Relaxed surfaces of Ru4SiP (Pmc21)

Miller indices refer to the conventional cell with roughly a = 3.9 Å, b = 6.9 Å, c = 6.0 Å. A slab's termination, or an adsorbate's site, needn't be the most stable one. Unless it was free, the lattice is the bulk crystal's, which may come from another functional.

A (100) slab (4 P, 16 Ru and 4 Si atoms), relaxed in RPBE with the first 12 atoms held:
24
Lattice="5.9874 0 0 0 6.9908 0 0 0 20.2834" pbc="T T F"
Si 4.544 2.404 5.911
Si 1.55 4.587 5.911
Ru 2.148 2.244 5.991
Ru 5.141 4.747 5.991
Ru 0.04 0.557 6.072
Ru 3.034 6.433 6.072
P 1.499 1.015 7.914
Ru 3.84 1.179 7.914
Ru 0.12 2.919 7.914
Ru 3.113 4.072 7.914
Ru 0.846 5.812 7.914
P 4.492 5.975 7.914
Ru 5.889 0.617 9.853
Ru 2.091 2.118 9.87
Si 4.455 2.546 9.923
Si 1.461 4.445 9.923
Ru 5.085 4.873 9.87
Ru 2.895 6.374 9.853
Ru 0.114 3.011 11.654
Ru 3.108 3.98 11.654
Ru 3.773 1.098 11.807
Ru 0.78 5.893 11.807
P 1.43 1.157 11.916
P 4.424 5.834 11.916

A (100) slab with N added as an adsorbate (1 N, 4 P, 16 Ru and 4 Si atoms), relaxed in RPBE with the first 12 atoms held:
25
Lattice="5.9874 0 0 0 6.9908 0 0 0 20.2834" pbc="T T F"
P 1.446 1.134 5.893
P 4.44 5.857 5.893
Ru 3.798 1.133 5.991
Ru 0.805 5.858 5.991
Ru 0.117 2.986 6.127
Ru 3.11 4.005 6.127
Ru 5.902 0.625 7.914
Ru 2.123 2.166 7.914
Si 4.479 2.557 7.914
Si 1.486 4.434 7.914
Ru 5.116 4.825 7.914
Ru 2.908 6.366 7.914
Ru 3.124 4.024 9.805
P 1.509 1.078 9.927
Ru 3.854 1.194 9.9
Ru 0.168 3.033 9.866
Ru 0.86 5.818 9.852
P 4.483 5.967 9.857
Ru 0.122 0.559 11.842
Si 4.672 2.503 11.799
Si 1.448 4.547 11.824
Ru 5.015 4.892 11.79
Ru 2.263 2.293 11.904
Ru 2.716 6.621 11.88
N 1.636 0.789 13.017

A (100) slab with N added as an adsorbate (1 N, 4 P, 16 Ru and 4 Si atoms), relaxed in RPBE with the first 12 atoms held:
25
Lattice="5.9874 0 0 0 6.9908 0 0 0 20.2834" pbc="T T F"
Si 4.544 2.404 5.911
Si 1.55 4.587 5.911
Ru 2.148 2.244 5.991
Ru 5.141 4.747 5.991
Ru 0.04 0.557 6.072
Ru 3.034 6.433 6.072
P 1.499 1.015 7.914
Ru 3.84 1.179 7.914
Ru 0.12 2.919 7.914
Ru 3.113 4.072 7.914
Ru 0.846 5.812 7.914
P 4.492 5.975 7.914
Ru 2.875 6.407 9.847
Ru 5.955 0.59 9.873
Ru 2.135 2.136 9.859
Si 4.517 2.519 9.914
Si 1.439 4.448 9.853
Ru 5.07 4.829 9.891
Ru 0.388 3.077 11.74
Ru 2.953 3.999 11.727
Ru 3.81 1.182 11.796
P 1.482 1.007 11.883
P 4.282 5.902 11.851
Ru 0.612 5.795 11.961
N 1.459 4.367 12.899

A (100) slab with N added as an adsorbate (1 N, 4 P, 16 Ru and 4 Si atoms), relaxed in RPBE with the first 12 atoms held:
25
Lattice="5.9874 0 0 0 6.9908 0 0 0 20.2834" pbc="T T F"
P 1.446 1.134 5.893
P 4.44 5.857 5.893
Ru 3.798 1.133 5.991
Ru 0.805 5.858 5.991
Ru 0.117 2.986 6.127
Ru 3.11 4.005 6.127
Ru 5.902 0.625 7.914
Ru 2.123 2.166 7.914
Si 4.479 2.557 7.914
Si 1.486 4.434 7.914
Ru 5.116 4.825 7.914
Ru 2.908 6.366 7.914
P 1.474 1.034 9.853
Ru 3.835 1.167 9.871
Ru 0.124 2.967 9.897
Ru 3.145 3.998 9.872
Ru 0.867 5.777 9.865
P 4.498 5.936 9.906
Ru 0.072 0.664 11.694
Ru 2.139 2.208 11.756
Si 1.557 4.543 11.823
Si 4.515 2.519 11.858
Ru 5.156 4.867 11.916
Ru 2.944 6.526 11.912
N 3.994 5.702 13.111

A (100) slab (4 P, 16 Ru and 4 Si atoms), relaxed in RPBE with the first 12 atoms held:
24
Lattice="5.9874 0 0 0 6.9908 0 0 0 20.2834" pbc="T T F"
P 1.446 1.134 5.893
P 4.44 5.857 5.893
Ru 3.798 1.133 5.991
Ru 0.805 5.858 5.991
Ru 0.117 2.986 6.127
Ru 3.11 4.005 6.127
Ru 5.902 0.625 7.914
Ru 2.123 2.166 7.914
Si 4.479 2.557 7.914
Si 1.486 4.434 7.914
Ru 5.116 4.825 7.914
Ru 2.908 6.366 7.914
P 1.517 1.047 9.917
Ru 3.876 1.215 9.866
Ru 0.117 2.944 9.859
Ru 3.11 4.047 9.854
Ru 0.879 5.777 9.865
P 4.507 5.945 9.915
Ru 0.061 0.536 11.708
Ru 3.041 6.463 11.706
Ru 2.176 2.271 11.808
Ru 5.159 4.729 11.808
Si 4.575 2.382 11.893
Si 1.571 4.612 11.889

A (100) slab with O added as an adsorbate (1 O, 4 P, 16 Ru and 4 Si atoms), relaxed in RPBE with the first 12 atoms held:
25
Lattice="5.9874 0 0 0 6.9908 0 0 0 20.2834" pbc="T T F"
P 1.446 1.134 5.893
P 4.44 5.857 5.893
Ru 3.798 1.133 5.991
Ru 0.805 5.858 5.991
Ru 0.117 2.986 6.127
Ru 3.11 4.005 6.127
Ru 5.902 0.625 7.914
Ru 2.123 2.166 7.914
Si 4.479 2.557 7.914
Si 1.486 4.434 7.914
Ru 5.116 4.825 7.914
Ru 2.908 6.366 7.914
Ru 0.118 2.938 9.838
P 1.499 1.023 9.893
Ru 3.848 1.194 9.856
Ru 3.166 3.996 9.87
Ru 0.887 5.797 9.894
P 4.532 5.95 9.882
Ru 3.118 6.349 11.72
Ru 5.724 0.473 11.809
Ru 2.06 2.12 11.817
Si 4.463 2.489 11.834
Si 1.654 4.475 11.819
Ru 5.226 4.739 11.844
O 4.709 6.286 13.079

A (100) slab with O added as an adsorbate (1 O, 4 P, 16 Ru and 4 Si atoms), relaxed in RPBE with the first 12 atoms held:
25
Lattice="5.9874 0 0 0 6.9908 0 0 0 20.2834" pbc="T T F"
Si 4.544 2.404 5.911
Si 1.55 4.587 5.911
Ru 2.148 2.244 5.991
Ru 5.141 4.747 5.991
Ru 0.04 0.557 6.072
Ru 3.034 6.433 6.072
P 1.499 1.015 7.914
Ru 3.84 1.179 7.914
Ru 0.12 2.919 7.914
Ru 3.113 4.072 7.914
Ru 0.846 5.812 7.914
P 4.492 5.975 7.914
Si 4.43 2.569 9.819
Ru 5.862 0.603 9.854
Ru 2.079 2.151 9.898
Si 1.496 4.453 9.948
Ru 5.132 4.871 9.855
Ru 2.919 6.377 9.896
Ru 5.917 2.92 11.665
Ru 3.358 4.02 11.69
Ru 0.784 5.842 11.819
P 4.457 6.036 11.845
P 1.364 1.091 11.856
Ru 3.758 1.266 11.86
O 4.34 2.79 13.033

A (100) slab with O added as an adsorbate (1 O, 4 P, 16 Ru and 4 Si atoms), relaxed in RPBE with the first 12 atoms held:
25
Lattice="5.9874 0 0 0 6.9908 0 0 0 20.2834" pbc="T T F"
P 1.446 1.134 5.893
P 4.44 5.857 5.893
Ru 3.798 1.133 5.991
Ru 0.805 5.858 5.991
Ru 0.117 2.986 6.127
Ru 3.11 4.005 6.127
Ru 5.902 0.625 7.914
Ru 2.123 2.166 7.914
Si 4.479 2.557 7.914
Si 1.486 4.434 7.914
Ru 5.116 4.825 7.914
Ru 2.908 6.366 7.914
P 1.497 1.044 9.902
Ru 3.859 1.22 9.869
Ru 0.144 2.978 9.86
Ru 3.14 4.004 9.907
Ru 0.864 5.815 9.877
P 4.498 5.959 9.851
Ru 3.106 6.323 11.662
Si 4.466 2.475 11.831
Si 1.583 4.473 11.846
Ru 5.179 4.765 11.76
Ru 5.855 0.477 11.859
Ru 2.102 2.099 11.905
O 0.903 1.315 13.188
